Relaxed structures: Fm-3m MgS(100) on P-31m SrSb2O6(10-12)

4 cells of MgS(100) on 1 of SrSb2O6(10-12), with [001] along [1-210]; the film is strained by +2.3% and +2.0% in the plane and −1.0% along its normal. The learned potential PET-MAD placed the film on the substrate, for up to three pairs of terminations. DFT then relaxed up to 6 Å on each side of the interface, with the rest of the substrate held and the rest of the film rigid, and the same atoms of each slab alone.

The interface (28 Mg, 48 O, 28 S, 16 Sb and 8 Sr atoms), relaxed in r2SCAN+rVV10:
128
Lattice="5.2861 0 0 0 10.603 0 0 0 50.4" pbc="T T F"
O 2.019 6.416 7.518
O 3.182 9.715 7.527
Sb 2.913 7.898 8.191
O 1.011 0.944 8.327
Sr 2.601 4.292 8.645
O 3.613 1.902 8.891
O 4.485 7.19 8.857
Sb 2.609 0.16 9.162
O 1.994 8.863 9.633
O 0.602 3.425 9.789
Sb 5.278 1.492 9.928
O 4.269 10.4 10.223
O 1.643 0.798 10.827
O 3.609 4.824 10.756
Sr 5.269 8.167 10.886
O 1.004 5.806 11.291
Sb 5.278 4.102 11.579
O 4.623 2.235 11.693
O 3.295 7.29 12.195
Sb 2.633 5.421 12.383
O 1.636 3.708 12.641
Sr 2.643 1.441 13.141
O 0.996 8.791 13.055
O 4.29 4.694 13.227
O 3.639 9.764 13.623
Sb 2.643 8.06 13.91
O 1.992 6.184 14.097
O 0.651 0.651 14.493
Sb 0 9.378 14.68
O 4.29 7.674 14.967
O 3.639 2.141 15.364
Sr 0 5.394 15.449
O 1.647 8.647 15.535
O 0.996 3.114 15.932
Sb 0 1.41 16.219
O 4.636 10.137 16.406
O 3.294 4.604 16.802
Sb 2.643 2.728 16.989
O 1.647 1.024 17.276
O 0.996 6.094 17.672
O 4.29 1.997 17.844
Sr 2.643 9.347 17.758
O 3.639 7.067 18.241
Sb 2.643 5.363 18.528
O 1.992 3.487 18.714
O 0.651 8.557 19.111
Sb 0 6.681 19.297
O 4.29 4.977 19.585
O 3.639 10.047 19.981
Sr 0 2.697 20.067
O 1.651 5.958 20.155
O 1.014 0.41 20.496
Sb 0.002 9.323 20.818
O 4.632 7.454 21.009
O 3.234 1.953 21.46
Sb 2.646 0.071 21.58
O 1.616 8.979 21.957
O 0.934 3.285 22.429
O 4.319 10.017 22.393
Sr 2.687 6.682 22.466
O 3.587 4.326 22.974
Sb 2.596 2.617 23.257
O 2.007 0.722 23.352
O 0.803 5.661 23.793
Sb 5.221 3.904 24.04
O 4.191 7.828 24.055
O 4.232 2.2 24.283
Sr 0.281 10.012 24.444
O 1.517 3.062 24.953
Sb 5.238 6.79 25.189
O 1.429 7.952 25.421
O 4.378 5.033 25.555
Mg 1.6 2.699 27.02
S 1.538 0.038 27.295
S 4.269 7.941 27.34
S 1.543 5.293 27.444
Mg 1.747 7.997 27.379
S 4.215 2.493 27.456
Mg 4.084 4.95 27.531
Mg 4.137 0.055 27.675
Mg 1.548 0.003 29.967
S 1.573 2.59 29.995
Mg 4.22 2.59 29.996
Mg 1.545 5.225 29.97
S 4.2 5.257 30.011
Mg 4.261 7.838 30.026
S 1.605 7.938 29.954
S 4.205 10.472 30.053
Mg 1.573 2.588 32.567
S 4.216 2.588 32.567
S 1.573 5.239 32.567
Mg 4.216 5.239 32.567
Mg 1.573 7.89 32.567
S 4.216 7.89 32.567
S 1.573 10.541 32.567
Mg 4.216 10.541 32.567
S 1.573 2.588 35.131
Mg 4.216 2.588 35.131
Mg 1.573 5.239 35.131
S 4.216 5.239 35.131
S 1.573 7.89 35.131
Mg 4.216 7.89 35.131
Mg 1.573 10.541 35.131
S 4.216 10.541 35.131
Mg 1.573 2.588 37.694
S 4.216 2.588 37.694
S 1.573 5.239 37.694
Mg 4.216 5.239 37.694
Mg 1.573 7.89 37.694
S 4.216 7.89 37.694
S 1.573 10.541 37.694
Mg 4.216 10.541 37.694
S 1.573 2.585 40.229
S 4.216 5.236 40.229
S 1.573 7.887 40.229
S 4.216 10.537 40.229
Mg 4.219 2.589 40.301
Mg 1.576 5.24 40.301
Mg 4.219 7.891 40.301
Mg 1.576 10.541 40.301
Mg 1.573 2.59 42.711
Mg 4.216 5.24 42.711
Mg 1.573 7.891 42.711
Mg 4.216 10.542 42.711
S 4.216 2.586 42.887
S 1.573 5.237 42.887
S 4.216 7.887 42.887
S 1.573 10.538 42.887

The strained slab of Fm-3m MgS(100) alone (28 Mg and 28 S atoms), relaxed in r2SCAN+rVV10:
56
Lattice="5.2861 0 0 0 10.603 0 0 0 28.8" pbc="T T F"
S 4.207 2.617 6.631
S 1.564 5.268 6.631
S 4.207 7.918 6.631
S 1.564 10.569 6.631
Mg 1.563 2.618 6.811
Mg 4.206 5.269 6.811
Mg 1.563 7.92 6.811
Mg 4.206 10.57 6.811
Mg 4.207 2.619 9.228
Mg 1.564 5.269 9.228
Mg 4.207 7.92 9.228
Mg 1.564 10.571 9.228
S 1.564 2.618 9.291
S 4.207 5.269 9.291
S 1.564 7.92 9.291
S 4.207 10.57 9.291
Mg 1.564 2.621 11.837
S 4.207 2.621 11.837
S 1.564 5.272 11.837
Mg 4.207 5.272 11.837
Mg 1.564 7.923 11.837
S 4.207 7.923 11.837
S 1.564 10.573 11.837
Mg 4.207 10.573 11.837
S 1.564 2.621 14.4
Mg 4.207 2.621 14.4
Mg 1.564 5.272 14.4
S 4.207 5.272 14.4
S 1.564 7.923 14.4
Mg 4.207 7.923 14.4
Mg 1.564 10.573 14.4
S 4.207 10.573 14.4
Mg 1.564 2.621 16.963
S 4.207 2.621 16.963
S 1.564 5.272 16.963
Mg 4.207 5.272 16.963
Mg 1.564 7.923 16.963
S 4.207 7.923 16.963
S 1.564 10.573 16.963
Mg 4.207 10.573 16.963
S 1.564 2.618 19.498
S 4.207 5.269 19.498
S 1.564 7.919 19.498
S 4.207 10.57 19.498
Mg 4.21 2.622 19.57
Mg 1.567 5.272 19.57
Mg 4.21 7.923 19.57
Mg 1.567 10.574 19.57
Mg 1.564 2.622 21.98
Mg 4.207 5.273 21.98
Mg 1.564 7.924 21.98
Mg 4.207 10.575 21.98
S 4.207 2.619 22.156
S 1.564 5.269 22.156
S 4.207 7.92 22.156
S 1.564 10.571 22.156
